Relaxed point defects in AgInTe2Sr4O12 (P-1)

Each is one defect in a periodic cell, named by the atoms that it adds and removes. Nearby atoms may have rearranged, and its site needn't be the most stable one. Unless it was free, the lattice is the bulk crystal's, which may come from another functional.

Sr in place of one Te atom (Ag4In4O48Sr17Te7, charge -4), relaxed in r2SCAN:
80
Lattice="-5.7073 9.9914 0.015 -11.5101 -0.0049 -0.0107 5.7006 -3.1999 9.5822" pbc="T T T"
Ag -2.873 4.91 0.057
O -7.331 0.885 0.679
Sr -11.468 3.069 0.845
Sr -5.933 3.018 0.853
O -1.959 1.176 0.974
O -9.16 3.627 1.077
Sr -14.44 8.761 1.282
O -10.447 0.744 1.384
O -6.222 8.042 1.371
Sr -8.619 8.589 1.416
O -12.417 5.436 1.507
O -6.569 5.38 1.51
O -12.032 8.137 1.521
O -3.542 3.302 1.572
O -9.898 6.504 1.559
O -4.055 6.454 1.584
O -4.413 0.758 1.877
Sr -8.641 1.795 2.371
Te -2.93 1.748 2.507
Te -11.466 6.694 2.6
Te -5.693 6.674 2.57
O -1.321 2.687 3.122
O -6.666 2.761 3.188
Sr -8.55 4.813 3.161
Sr -2.793 4.928 3.26
O -8.375 -0.233 3.517
O -2.356 0.098 3.462
Sr -5.99 0.148 3.576
Sr 0.168 0.318 3.591
O -7.356 7.028 3.614
O -10.426 7.948 3.742
O -4.792 7.913 3.747
O -10.937 5.301 3.835
O -12.983 6.948 3.809
O -5.174 5.343 3.912
O -3.812 2.394 4.112
O -9.984 2.512 4.131
In -2.893 -1.57 4.76
In -5.666 3.413 4.797
In -2.916 8.261 4.816
In -0.078 3.464 4.862
O -7.599 4.344 5.557
O -1.824 4.494 5.552
O -6.306 1.5 5.745
O -0.583 1.533 5.826
O -4.297 -0.331 5.898
O 1.449 -0.298 5.887
Sr -5.864 6.697 5.928
O -6.987 -1.132 6.001
O -1.209 -1.09 5.979
Sr -11.362 6.733 5.965
Sr -8.761 1.843 6.135
O -8.875 6.74 6.172
O -3.41 6.675 6.21
Sr -2.971 1.754 6.342
O -4.415 4.066 6.492
O -10.279 4.28 6.472
Te -5.865 0.11 7.025
Te -0.06 0.11 7.045
Te -8.572 5.018 7.11
Te -2.83 5.039 7.124
O -6.966 5.71 7.829
O -1.368 6.066 7.761
O -4.851 1.349 8.032
O 0.996 1.345 8.043
O -2.136 3.488 7.985
O -5.395 -1.357 8.126
O 0.491 -1.359 8.115
O -1.577 0.409 8.138
O -7.413 0.455 8.091
O -8.236 3.389 8.054
Sr 2.921 -1.701 8.238
Sr -2.937 -1.706 8.401
O -9.607 5.724 8.542
O -3.846 5.512 8.673
Sr -5.784 3.576 8.809
Sr 0.244 3.591 8.789
Ag -2.858 2.097 9.495
Ag -5.567 6.695 9.515
Ag -0.181 6.692 9.491

Sr in place of one Te atom (Ag4In4O48Sr17Te7, charge -2, atomic moments summing to 1.9 μB), relaxed in r2SCAN:
80
Lattice="-5.7073 9.9914 0.015 -11.5101 -0.0049 -0.0107 5.7006 -3.1999 9.5822" pbc="T T T"
Ag -2.879 4.946 0.05
O -7.27 0.875 0.709
Sr -11.505 3.11 0.847
Sr -5.893 3.084 0.884
O -1.886 1.141 0.971
O -9.097 3.574 1.047
O -10.404 0.737 1.316
Sr -14.381 8.661 1.284
O -11.938 8.117 1.426
O -6.211 8.106 1.362
Sr -8.644 8.55 1.418
O -3.473 3.28 1.528
O -12.426 5.438 1.471
O -6.649 5.45 1.466
O -9.863 6.4 1.492
O -4.095 6.434 1.552
O -4.391 0.751 1.798
Sr -8.628 1.761 2.4
Te -2.909 1.729 2.487
Te -11.438 6.669 2.551
Te -5.709 6.701 2.552
O -1.312 2.667 3.131
O -6.701 2.784 3.194
Sr -8.524 4.814 3.231
Sr -2.798 4.929 3.263
O -8.328 -0.255 3.49
O -2.372 0.092 3.462
Sr -5.929 0.158 3.595
Sr 0.152 0.301 3.611
O -7.35 7.053 3.608
O -12.965 6.974 3.735
O -10.376 7.926 3.654
O -4.773 7.914 3.73
O -10.943 5.282 3.802
O -5.205 5.339 3.864
O -3.848 2.374 4.06
O -9.972 2.495 4.126
In -2.897 -1.577 4.768
In -5.675 3.421 4.798
In -2.901 8.271 4.817
In -0.07 3.454 4.859
O -7.573 4.392 5.607
O -1.816 4.485 5.605
O -6.282 1.517 5.787
O -0.574 1.531 5.842
O -4.309 -0.342 5.893
O 1.445 -0.321 5.929
Sr -11.418 6.704 5.941
Sr -5.85 6.686 5.923
O -6.985 -1.126 6.03
O -1.229 -1.089 6.017
Sr -8.76 1.847 6.171
O -8.932 6.748 6.173
O -3.371 6.69 6.219
Sr -2.974 1.77 6.286
O -4.433 4.104 6.481
O -10.283 4.285 6.467
Te -5.844 0.101 7.044
Te -0.077 0.112 7.069
Te -8.608 5.052 7.128
Te -2.852 5.051 7.157
O -1.362 6.028 7.845
O -7.026 5.802 7.879
O -7.366 0.477 8.131
O -4.788 1.33 8.054
O 0.99 1.324 8.079
O -8.256 3.434 8.078
O -2.249 3.48 8.064
O -5.377 -1.364 8.162
O 0.432 -1.363 8.167
O -1.606 0.452 8.165
Sr 2.887 -1.658 8.253
Sr -2.916 -1.717 8.384
O -9.662 5.74 8.571
Sr -5.817 3.559 8.741
O -3.907 5.577 8.673
Sr 0.198 3.587 8.766
Ag -2.903 1.986 9.5
Ag -5.62 6.714 9.512
Ag -0.148 6.726 9.518

Sr in place of one Te atom (Ag4In4O48Sr17Te7, charge -3, atomic moments summing to 1 μB), relaxed in r2SCAN:
80
Lattice="-5.7073 9.9914 0.015 -11.5101 -0.0049 -0.0107 5.7006 -3.1999 9.5822" pbc="T T T"
Ag -2.875 4.918 0.055
O -7.304 0.882 0.689
Sr -11.481 3.109 0.843
Sr -5.914 3.052 0.863
O -1.919 1.155 0.968
O -9.144 3.601 1.076
O -10.424 0.738 1.333
Sr -14.402 8.709 1.274
O -6.214 8.078 1.359
Sr -8.634 8.566 1.416
O -12.426 5.449 1.488
O -6.601 5.418 1.486
O -9.888 6.464 1.537
O -11.987 8.14 1.49
O -3.508 3.288 1.552
O -4.071 6.45 1.571
O -4.398 0.75 1.836
Sr -8.632 1.779 2.384
Te -2.915 1.736 2.496
Te -11.455 6.687 2.582
Te -5.7 6.689 2.559
O -1.312 2.675 3.121
O -6.68 2.768 3.188
Sr -8.542 4.813 3.188
Sr -2.794 4.927 3.263
O -8.365 -0.248 3.497
O -2.358 0.091 3.457
Sr -5.967 0.147 3.579
Sr 0.167 0.313 3.604
O -7.354 7.04 3.603
O -10.408 7.938 3.718
O -4.791 7.914 3.742
O -10.945 5.289 3.819
O -12.978 6.959 3.778
O -5.188 5.341 3.888
O -3.822 2.381 4.088
O -9.976 2.503 4.129
In -2.892 -1.572 4.763
In -5.666 3.414 4.794
In -2.912 8.262 4.814
In -0.074 3.458 4.862
O -7.586 4.363 5.586
O -1.815 4.5 5.58
O -6.286 1.506 5.76
O -0.578 1.53 5.831
O -4.292 -0.345 5.915
O 1.452 -0.308 5.903
Sr -5.865 6.685 5.925
O -6.98 -1.127 6
O -1.213 -1.093 5.991
Sr -11.386 6.718 5.955
Sr -8.755 1.847 6.153
O -8.893 6.744 6.175
O -3.397 6.681 6.215
Sr -2.973 1.761 6.325
O -4.42 4.078 6.488
O -10.283 4.288 6.471
Te -5.857 0.102 7.031
Te -0.065 0.106 7.052
Te -8.591 5.036 7.122
Te -2.841 5.046 7.142
O -1.373 6.064 7.811
O -6.994 5.745 7.862
O -4.827 1.328 8.05
O -2.179 3.49 8.021
O -5.405 -1.37 8.146
O 0.471 -1.363 8.135
O -1.584 0.424 8.146
O -7.399 0.467 8.097
O 0.997 1.332 8.055
O -8.259 3.414 8.075
Sr 2.905 -1.677 8.241
Sr -2.937 -1.697 8.395
O -9.64 5.743 8.555
O -3.882 5.538 8.675
Sr -5.8 3.564 8.781
Sr 0.228 3.577 8.779
Ag -2.876 2.05 9.501
Ag -5.6 6.708 9.509
Ag -0.166 6.711 9.513

Sr in place of one Te atom (Ag4In4O48Sr17Te7, charge -1, atomic moments summing to 0.9 μB), loosely relaxed in r2SCAN:
80
Lattice="-5.7073 9.9914 0.015 -11.5101 -0.0049 -0.0107 5.7006 -3.1999 9.5822" pbc="T T T"
Ag -2.878 4.951 0.044
O -7.237 0.86 0.708
Sr -11.535 3.134 0.859
Sr -5.874 3.119 0.906
O -1.866 1.126 0.965
O -9.08 3.578 1.037
O -10.403 0.724 1.291
Sr -14.377 8.611 1.299
O -11.923 8.124 1.401
O -6.201 8.122 1.35
Sr -8.643 8.537 1.413
O -3.45 3.271 1.515
O -12.434 5.455 1.459
O -6.674 5.468 1.458
O -9.857 6.381 1.477
O -4.107 6.414 1.543
O -4.389 0.744 1.775
Sr -8.628 1.753 2.387
Te -2.904 1.72 2.475
Te -11.435 6.673 2.536
Te -5.712 6.705 2.542
O -1.313 2.652 3.139
O -6.713 2.783 3.201
Sr -8.522 4.809 3.257
Sr -2.799 4.925 3.273
O -8.331 -0.254 3.486
O -2.379 0.091 3.46
Sr -5.93 0.165 3.599
Sr 0.154 0.298 3.627
O -7.344 7.066 3.6
O -10.367 7.921 3.636
O -12.965 6.991 3.713
O -4.761 7.907 3.721
O -10.955 5.278 3.786
O -5.22 5.331 3.846
O -3.861 2.366 4.038
O -9.975 2.492 4.11
In -2.898 -1.579 4.769
In -5.68 3.418 4.8
In -2.898 8.281 4.823
In -0.067 3.451 4.857
O -7.561 4.404 5.627
O -1.807 4.487 5.626
O -6.26 1.521 5.803
O -4.308 -0.352 5.906
O 1.436 -0.337 5.947
O -0.566 1.531 5.855
Sr -11.436 6.694 5.936
Sr -5.841 6.683 5.915
O -6.982 -1.123 6.038
O -1.238 -1.09 6.035
Sr -8.751 1.839 6.158
O -8.938 6.744 6.173
O -3.36 6.693 6.226
Sr -2.974 1.782 6.272
O -4.432 4.114 6.479
O -10.279 4.291 6.462
Te -5.838 0.095 7.054
Te -0.084 0.106 7.085
Te -8.613 5.061 7.136
Te -2.858 5.057 7.164
O -7.029 5.821 7.892
O -1.368 6.03 7.869
O -7.351 0.489 8.143
O -4.768 1.317 8.067
O 0.99 1.313 8.091
O -8.268 3.447 8.085
O -2.272 3.487 8.087
O -5.373 -1.373 8.181
O 0.423 -1.37 8.194
O -1.612 0.464 8.183
Sr -2.91 -1.711 8.341
Sr 2.888 -1.641 8.25
O -9.666 5.753 8.584
Sr -5.824 3.547 8.715
O -3.927 5.589 8.677
Sr 0.19 3.584 8.755
Ag -2.92 1.979 9.502
Ag -5.636 6.722 9.499
Ag -0.143 6.729 9.527

Sr in place of one In atom (Ag4In3O48Sr17Te8, charge -1), loosely relaxed in r2SCAN:
80
Lattice="-5.7073 9.9914 0.015 -11.5101 -0.0049 -0.0107 5.7006 -3.1999 9.5822" pbc="T T T"
O -1.928 1.08 0.946
Sr -11.594 3.133 0.863
Sr -5.887 3.152 0.86
O -7.603 1.118 0.989
Sr -14.38 8.535 1.329
Sr -8.647 8.575 1.311
O -9.869 6.413 1.423
O -11.938 8.155 1.352
O -6.177 8.16 1.403
O -3.488 3.309 1.479
O -12.436 5.46 1.492
O -6.727 5.478 1.47
O -4.143 6.374 1.467
O -9.169 3.301 1.552
O -10.188 0.818 1.744
O -4.488 0.816 1.723
Te -2.98 1.728 2.416
Te -8.655 1.704 2.465
Te -11.42 6.736 2.495
Te -5.703 6.692 2.514
O -1.419 2.594 3.062
O -7.015 2.609 3.153
Sr -8.531 4.951 3.311
Sr -2.799 4.967 3.256
O -8.208 0.015 3.4
O -2.517 0.084 3.436
O -13.003 7.14 3.629
O -7.251 7.117 3.648
O -4.609 7.872 3.644
O -10.324 7.99 3.569
Sr -0.04 0.114 3.655
Sr -5.77 0.167 3.675
O -5.263 5.25 3.767
O -10.919 5.431 3.764
O -9.588 2.249 4.012
O -4.023 2.34 3.984
In -2.906 -1.602 4.784
In 2.848 -1.599 4.789
In -5.759 3.394 4.79
Sr -0.005 3.397 4.797
O -7.495 4.449 5.597
O -1.931 4.547 5.567
O -0.603 1.357 5.816
O -6.254 1.539 5.815
O -6.912 -1.083 5.937
O -4.27 -0.331 5.934
O 1.482 -0.349 5.949
Sr -5.751 6.622 5.907
Sr -11.48 6.675 5.926
O -1.196 -1.202 6.014
O -9.004 6.705 6.146
O -3.315 6.775 6.184
Sr -8.72 1.821 6.323
Sr -2.99 1.835 6.27
O -4.503 4.178 6.428
O -10.101 4.196 6.52
Te -5.817 0.095 7.068
Te -0.1 0.053 7.086
Te -2.865 5.085 7.115
Te -8.539 5.062 7.165
O -1.334 5.974 7.838
O -7.031 5.973 7.859
O -2.345 3.487 8.024
O -7.377 0.417 8.113
O -4.791 1.307 8.113
O 0.916 1.331 8.086
O -8.032 3.48 8.101
O -5.346 -1.374 8.179
O 0.422 -1.366 8.229
O -1.65 0.375 8.159
Sr -2.874 -1.786 8.27
Sr 2.864 -1.746 8.253
O -9.59 5.708 8.637
O -3.917 5.666 8.593
Sr -5.633 3.635 8.72
Sr 0.076 3.656 8.72
Ag -0.054 -3.201 9.573
Ag -2.908 1.797 9.581
Ag 2.845 1.797 9.587
Ag -0.007 6.791 9.596

Te in place of one O atom (Ag4In4O47Sr16Te9, charge +2), loosely relaxed in r2SCAN:
80
Lattice="-5.7073 9.9914 0.015 -11.5101 -0.0049 -0.0107 5.7006 -3.1999 9.5822" pbc="T T T"
Ag -5.714 -0.003 0.003
Ag -14.27 4.972 0.046
Te -7.649 6.127 0.145
Ag -5.72 9.911 0.053
O -6.676 7.796 0.728
Sr -5.8 3.059 0.89
O -7.663 1.232 1.042
Sr -11.799 3.061 1.042
O -1.889 1.067 1.106
O -4.111 6.412 1.382
O -11.849 8.204 1.425
Sr -14.322 8.582 1.361
O -12.503 5.511 1.483
Sr -8.89 8.677 1.498
O -3.368 3.333 1.556
O -9.913 6.318 1.623
O -10.241 0.845 1.762
O -4.509 0.902 1.774
O -9.318 3.417 1.811
Te -8.737 1.755 2.536
Te -2.977 1.76 2.529
Te -5.683 6.554 2.543
Te -11.491 6.703 2.563
O -7.148 2.703 3.232
O -1.381 2.628 3.304
Sr -2.755 4.984 3.351
O -8.285 0.095 3.485
O -4.659 7.903 3.51
O -2.568 0.164 3.562
Sr -8.695 5.034 3.586
O -13.084 7.192 3.605
O -7.33 7.277 3.615
Sr -5.827 0.125 3.69
Sr -0.049 0.168 3.747
O -10.423 7.877 3.741
O -11.145 5.263 3.846
O -5.171 5.208 3.889
O -4.044 2.369 4.022
O -9.814 2.272 4.082
In -2.915 -1.57 4.806
In -0.003 3.407 4.848
In -2.876 8.384 4.822
In -5.72 3.364 4.858
O -7.348 4.492 5.633
O -1.685 4.564 5.581
O -6.301 1.482 5.756
O -4.284 -0.357 5.936
O 1.475 -0.4 5.943
O -0.407 1.557 5.881
Sr -11.399 6.701 5.941
Sr -5.763 6.72 5.897
O -6.944 -1.114 6.033
O -1.184 -1.033 5.986
O -8.872 6.685 6.097
O -3.341 6.721 6.141
Sr -2.881 1.779 6.15
Sr -8.693 1.749 6.256
O -10.024 4.228 6.263
O -4.246 4.061 6.465
Te -5.803 0.105 7.065
Te -0.036 0.078 7.112
Te -8.454 5.077 7.109
Te -2.751 5.131 7.09
O -4.75 1.514 7.834
O -1.816 3.456 7.85
O -1.332 6.158 7.793
O -6.948 5.922 7.887
O 1.089 1.2 8.146
O -8.146 3.466 8.053
Sr -2.768 -1.854 8.236
O 0.39 -1.416 8.219
O -1.586 0.432 8.167
O -7.305 0.463 8.172
Sr 2.902 -1.718 8.285
O -5.221 -1.215 8.315
O -9.553 5.761 8.539
Sr 0.694 3.622 8.556
O -3.784 5.485 8.645
Sr -5.663 3.652 8.746
Ag -3.588 0.846 9.434

Te in place of one O atom (Ag4In4O47Sr16Te9, charge +4), loosely relaxed in r2SCAN:
80
Lattice="-5.7073 9.9914 0.015 -11.5101 -0.0049 -0.0107 5.7006 -3.1999 9.5822" pbc="T T T"
Ag -5.793 0.061 0.034
Ag -14.279 5.007 0.095
Ag -5.749 9.958 0.077
Te -7.853 5.961 0.386
O -6.946 7.604 0.702
Sr -5.752 3.073 0.924
O -7.669 1.242 1.015
Sr -11.815 3.048 1.03
O -1.913 1.113 1.08
O -12.286 5.542 1.321
O -9.469 6.418 1.264
O -4.22 6.455 1.306
O -11.657 8.183 1.331
Sr -14.334 8.574 1.292
Sr -8.922 8.867 1.399
O -3.307 3.415 1.633
O -10.259 0.909 1.759
O -4.521 1.004 1.793
O -9.25 3.479 1.798
Te -8.721 1.78 2.515
Te -11.507 6.735 2.541
Te -2.955 1.799 2.553
Te -5.66 6.536 2.629
O -7.116 2.705 3.218
O -1.333 2.622 3.316
O -8.275 0.09 3.428
O -2.542 0.163 3.533
Sr -2.724 4.97 3.496
O -13.087 7.239 3.466
O -4.605 7.902 3.506
O -10.302 7.788 3.599
Sr -5.805 0.128 3.678
Sr -8.676 5.001 3.725
O -7.239 7.225 3.729
Sr -0.008 0.167 3.774
O -11.165 5.287 3.775
O -5.124 5.213 3.934
O -9.76 2.307 4.08
O -3.995 2.398 4.061
In -8.662 -1.564 4.774
In -2.855 -1.56 4.804
In -11.48 3.363 4.822
In -5.725 3.343 4.852
O -6.33 1.457 5.722
O -1.702 4.307 5.73
O -7.34 4.435 5.718
O -4.312 -0.388 5.86
O -0.37 1.57 5.934
O -6.938 -1.161 6.028
O -1.175 -1.016 6.049
O 1.504 -0.402 5.989
Sr -11.374 6.69 6.014
Sr -5.685 6.71 6.004
O -3.17 6.669 6.037
O -8.87 6.664 6.06
Sr -2.855 1.763 6.167
O -10.051 4.24 6.231
Sr -8.705 1.783 6.312
O -4.328 4.145 6.445
Te -5.814 0.101 7.03
Te -8.502 5.076 7.132
Te -2.801 5.103 7.117
Te -0.013 0.098 7.161
O -4.749 1.505 7.777
O -1.259 5.91 7.85
O -7.019 5.936 7.937
O -2.402 3.32 8.142
O -8.237 3.497 8.131
Sr -2.723 -1.868 8.192
Sr 2.906 -1.705 8.239
O 0.422 -1.411 8.237
O -7.302 0.463 8.154
O -1.536 0.474 8.248
O 1.082 1.24 8.207
O -5.19 -1.204 8.283
Sr 0.461 3.686 8.488
O -9.667 5.784 8.494
Sr -5.711 3.662 8.623
O -3.874 5.706 8.552
Ag -3.675 0.651 9.337

Te in place of one O atom (Ag4In4O47Sr16Te9, charge +6), loosely relaxed in r2SCAN:
80
Lattice="-5.7073 9.9914 0.015 -11.5101 -0.0049 -0.0107 5.7006 -3.1999 9.5822" pbc="T T T"
Ag -11.468 0.073 0.028
Ag -5.712 0.054 0.063
Ag -14.357 5.06 0.092
Te -8.041 5.587 0.298
O -7.65 1.116 1.025
Sr -5.718 3.07 1.036
O -1.868 1.034 1.104
Sr -11.977 3.114 1.057
O -6.759 7.277 1.083
O -9.536 6.362 1.151
Sr -14.191 8.586 1.169
Sr -8.824 8.769 1.334
O -12.403 5.571 1.382
O -4.252 6.583 1.385
O -11.644 8.17 1.351
O -3.195 3.35 1.561
O -10.3 1.131 1.735
O -8.866 3.534 1.661
O -4.474 0.941 1.809
Te -8.675 1.773 2.496
Te -2.927 1.749 2.558
Te -11.504 6.721 2.562
Te -5.664 6.806 2.602
O -7.04 2.524 3.242
O -5.552 5.034 3.225
O -8.385 0.05 3.398
O -1.339 2.597 3.363
Sr -2.845 4.969 3.479
O -10.212 7.76 3.543
Sr -5.845 0.073 3.635
O -2.496 0.137 3.56
O -13.031 7.235 3.564
Sr -8.625 4.97 3.749
O -7.185 7.132 3.694
O -4.635 7.908 3.72
Sr 0.065 0.282 3.803
O -11.101 5.268 3.752
O -9.688 2.447 4.027
O -3.986 2.476 4.017
In -8.624 -1.529 4.827
In -2.863 -1.547 4.808
In -5.761 3.293 4.837
In -11.47 3.406 4.812
O -6.372 1.427 5.709
O -1.691 4.352 5.734
O -4.346 -0.378 5.834
O -7.291 4.437 5.75
O -1.187 -0.967 6.04
O -0.325 1.627 5.963
Sr -11.372 6.663 6.035
O -8.819 6.673 6.03
O -3.183 6.689 6.038
O -6.937 -1.201 6.099
O 1.517 -0.371 6.061
Sr -2.838 1.783 6.128
Sr -5.694 6.759 6.094
O -10.034 4.25 6.234
Sr -8.735 1.823 6.34
O -4.336 4.208 6.325
Te -5.832 0.113 7.009
Te -8.507 5.087 7.139
Te -2.812 5.131 7.101
Te -0.024 0.142 7.186
O -4.735 1.523 7.747
O -1.283 5.878 7.937
O -7.042 5.935 7.996
Sr -2.637 -1.865 8.195
O 0.325 -1.397 8.249
O -7.292 0.483 8.169
O -1.59 0.547 8.243
O -2.358 3.347 8.23
O -8.26 3.527 8.175
Sr 2.854 -1.654 8.29
O -5.135 -1.121 8.328
O 1.037 1.267 8.286
Sr 0.357 3.734 8.485
O -3.934 5.695 8.509
O -9.703 5.824 8.453
Sr -5.713 3.667 8.618
Ag -3.878 0.493 9.301

Te in place of one O atom (Ag4In4O47Sr16Te9, charge +3, atomic moments summing to 0.7 μB), loosely relaxed in r2SCAN:
80
Lattice="-5.7073 9.9914 0.015 -11.5101 -0.0049 -0.0107 5.7006 -3.1999 9.5822" pbc="T T T"
Ag -5.724 0.039 -0.002
Ag -14.267 4.996 0.077
Ag -5.752 9.911 0.086
Te -8.012 6.101 0.21
O -7.009 7.671 0.677
Sr -5.792 3.073 0.918
O -7.662 1.205 1.034
Sr -11.815 3.042 1.04
O -1.918 1.095 1.096
O -4.167 6.446 1.333
Sr -14.265 8.553 1.315
O -12.311 5.535 1.382
O -11.676 8.181 1.354
Sr -8.966 8.843 1.47
O -3.335 3.389 1.594
O -9.62 6.367 1.649
O -10.265 0.876 1.756
O -4.53 0.989 1.803
O -9.264 3.431 1.783
Te -8.734 1.753 2.52
Te -11.4 6.715 2.539
Te -2.966 1.802 2.551
Te -5.681 6.546 2.591
O -7.133 2.686 3.23
O -1.354 2.644 3.308
Sr -2.721 5.018 3.379
O -8.296 0.079 3.453
O -13.029 7.225 3.499
O -4.615 7.888 3.515
O -2.552 0.182 3.56
Sr -5.839 0.134 3.687
Sr -8.633 4.978 3.664
O -7.252 7.242 3.738
O -10.375 7.88 3.703
Sr -0.017 0.162 3.774
O -11.089 5.282 3.799
O -5.152 5.201 3.891
O -4.012 2.405 4.048
O -9.789 2.291 4.076
In -2.887 -1.567 4.809
In -11.493 3.393 4.825
In -2.859 8.388 4.801
In -5.716 3.35 4.861
O -1.649 4.532 5.598
O -6.333 1.467 5.733
O -7.336 4.445 5.711
O -4.307 -0.367 5.889
O -0.384 1.567 5.909
O -6.95 -1.144 6.035
O -1.2 -1.014 6.046
O 1.484 -0.402 5.961
Sr -11.395 6.69 5.955
Sr -5.735 6.716 5.953
Sr -2.861 1.751 6.136
O -8.879 6.665 6.089
O -3.275 6.706 6.11
Sr -8.713 1.768 6.29
O -10.05 4.218 6.268
O -4.259 4.09 6.429
Te -5.814 0.104 7.037
Te -0.021 0.093 7.145
Te -8.5 5.071 7.135
Te -2.749 5.105 7.087
O -4.752 1.521 7.782
O -1.296 6.068 7.822
O -1.999 3.384 7.894
O -7.004 5.925 7.93
O -8.215 3.481 8.112
Sr -2.734 -1.885 8.219
Sr 2.92 -1.714 8.241
O 0.422 -1.413 8.226
O -7.299 0.468 8.165
O -1.54 0.458 8.248
O 1.086 1.228 8.184
O -5.199 -1.203 8.295
O -9.633 5.761 8.532
Sr 0.513 3.647 8.554
Sr -5.723 3.66 8.64
O -3.822 5.509 8.606
Ag -3.675 0.663 9.345

Te in place of one O atom (Ag4In4O47Sr16Te9, charge +5, atomic moments summing to 0.9 μB), loosely relaxed in r2SCAN:
80
Lattice="-5.7073 9.9914 0.015 -11.5101 -0.0049 -0.0107 5.7006 -3.1999 9.5822" pbc="T T T"
Ag -11.47 0.028 0.071
Ag -5.7 0.055 0.054
Ag -14.366 5.068 0.084
Te -8.056 5.673 0.254
O -6.941 7.141 0.848
O -7.666 1.141 1.023
Sr -5.746 3.087 1.021
O -1.875 1.046 1.108
Sr -11.955 3.118 1.076
O -9.606 6.36 1.102
Sr -14.168 8.608 1.161
O -4.2 6.583 1.314
O -12.422 5.58 1.38
O -11.662 8.184 1.376
Sr -8.837 8.761 1.4
O -3.22 3.375 1.555
O -8.948 3.508 1.738
O -4.479 0.962 1.812
O -10.305 1.078 1.765
Te -8.686 1.77 2.519
Te -2.931 1.78 2.554
Te -11.509 6.712 2.567
Te -5.623 6.957 2.578
O -7.029 2.525 3.243
O -5.593 5.167 3.232
O -8.362 0.044 3.401
O -1.343 2.619 3.352
Sr -2.912 5.008 3.483
O -10.217 7.744 3.549
Sr -5.833 0.087 3.645
O -2.519 0.191 3.589
O -13.018 7.212 3.595
O -7.274 7.249 3.634
Sr -8.598 5.026 3.713
O -11.082 5.246 3.73
Sr 0.072 0.232 3.833
O -4.516 7.757 3.93
O -3.993 2.521 4.01
O -9.699 2.393 4.066
In -2.86 -1.534 4.819
In -5.768 3.317 4.819
In -11.472 3.4 4.811
In -8.594 -1.522 4.87
O -6.355 1.436 5.721
O -7.304 4.448 5.72
O -1.69 4.386 5.71
O -4.335 -0.37 5.836
O -0.34 1.611 5.949
O -1.131 -1.001 6.013
Sr -11.377 6.661 6.044
O -8.829 6.672 6.041
O -6.919 -1.185 6.091
O 1.542 -0.339 6.084
Sr -2.851 1.768 6.103
Sr -5.668 6.719 6.053
O -10.029 4.253 6.237
O -3.137 6.716 6.155
Sr -8.722 1.827 6.341
O -4.349 4.262 6.3
Te -5.822 0.116 7.027
Te -8.494 5.089 7.134
Te -2.793 5.107 7.128
Te -0.015 0.132 7.183
O -4.732 1.506 7.766
O -1.241 5.827 7.958
O -7.02 5.932 7.978
O -2.426 3.273 8.095
Sr -2.638 -1.883 8.171
O -7.296 0.487 8.181
O -1.597 0.491 8.195
O -8.228 3.519 8.153
Sr 2.876 -1.671 8.309
O 0.368 -1.388 8.264
O -5.172 -1.185 8.283
O 1.01 1.288 8.288
Sr 0.377 3.727 8.468
O -9.682 5.81 8.467
Sr -5.687 3.661 8.628
O -3.893 5.645 8.566
Ag -3.845 0.438 9.328

Te in place of one Ag atom (Ag3In4O48Sr16Te9, charge +3), loosely relaxed in r2SCAN:
80
Lattice="-5.7073 9.9914 0.015 -11.5101 -0.0049 -0.0107 5.7006 -3.1999 9.5822" pbc="T T T"
Ag -8.614 5.017 0.016
Ag -2.841 4.982 0.034
Ag -11.459 9.98 0.023
Sr -5.837 3.16 0.922
Sr -11.595 3.345 0.941
O -1.686 1.045 0.986
O -7.591 1.108 1.028
O -6.098 8.255 1.281
Sr -14.261 8.447 1.273
O -6.724 5.549 1.424
O -11.829 8.198 1.433
Sr -8.713 8.464 1.364
O -3.316 3.247 1.464
O -9.167 3.294 1.528
O -12.558 5.567 1.473
O -9.924 6.294 1.491
O -4.138 6.364 1.504
O -10.239 0.76 1.57
O -4.331 0.776 1.681
Te -8.692 1.719 2.451
Te -2.894 1.713 2.489
Te -11.46 6.697 2.538
Te -5.696 6.709 2.524
O -7.111 2.603 3.231
O -1.314 2.626 3.202
Sr -8.544 4.973 3.323
Sr -2.829 4.964 3.339
O -8.329 0.046 3.402
O -2.469 0.095 3.48
O -7.297 7.204 3.527
Sr -5.805 0.131 3.602
Sr 0.015 0.155 3.729
O -13.024 7.141 3.656
O -10.356 7.861 3.687
O -4.646 7.87 3.685
O -11.049 5.221 3.763
O -5.339 5.261 3.794
O -9.824 2.259 3.954
O -4.008 2.342 3.973
In -2.912 -1.597 4.794
In 2.845 -1.605 4.807
In -5.756 3.391 4.809
In -0.012 3.403 4.812
O -7.53 4.403 5.664
O -1.703 4.555 5.655
O -6.194 1.529 5.845
O -6.886 -1.085 5.947
O -1.189 -1.054 5.936
O -0.456 1.576 5.859
Sr -11.534 6.641 5.878
O 1.495 -0.364 5.964
Sr -5.736 6.672 6.005
O -4.231 -0.426 6.104
O -9.045 6.692 6.13
O -3.217 6.741 6.228
Sr -8.706 1.82 6.276
Sr -2.968 1.809 6.294
O -10.234 4.183 6.426
O -4.407 4.165 6.402
Te -5.831 0.078 7.096
Te -0.063 0.094 7.081
Te -8.64 5.074 7.117
Te -2.832 5.067 7.164
O -7.21 6 7.946
O -1.283 6.068 8.041
O -7.377 0.41 8.134
O -1.589 0.517 8.136
O -2.311 3.501 8.073
O 0.273 -1.429 8.17
O -4.793 1.215 8.208
O 1.058 1.192 8.152
O -8.285 3.561 8.197
Sr -2.784 -1.665 8.253
O -5.409 -1.502 8.346
Sr 2.718 -1.654 8.353
O -3.924 5.653 8.601
O -9.88 5.802 8.649
Sr 0.097 3.414 8.701
Sr -5.711 3.619 8.704
Te -11.51 6.789 9.563
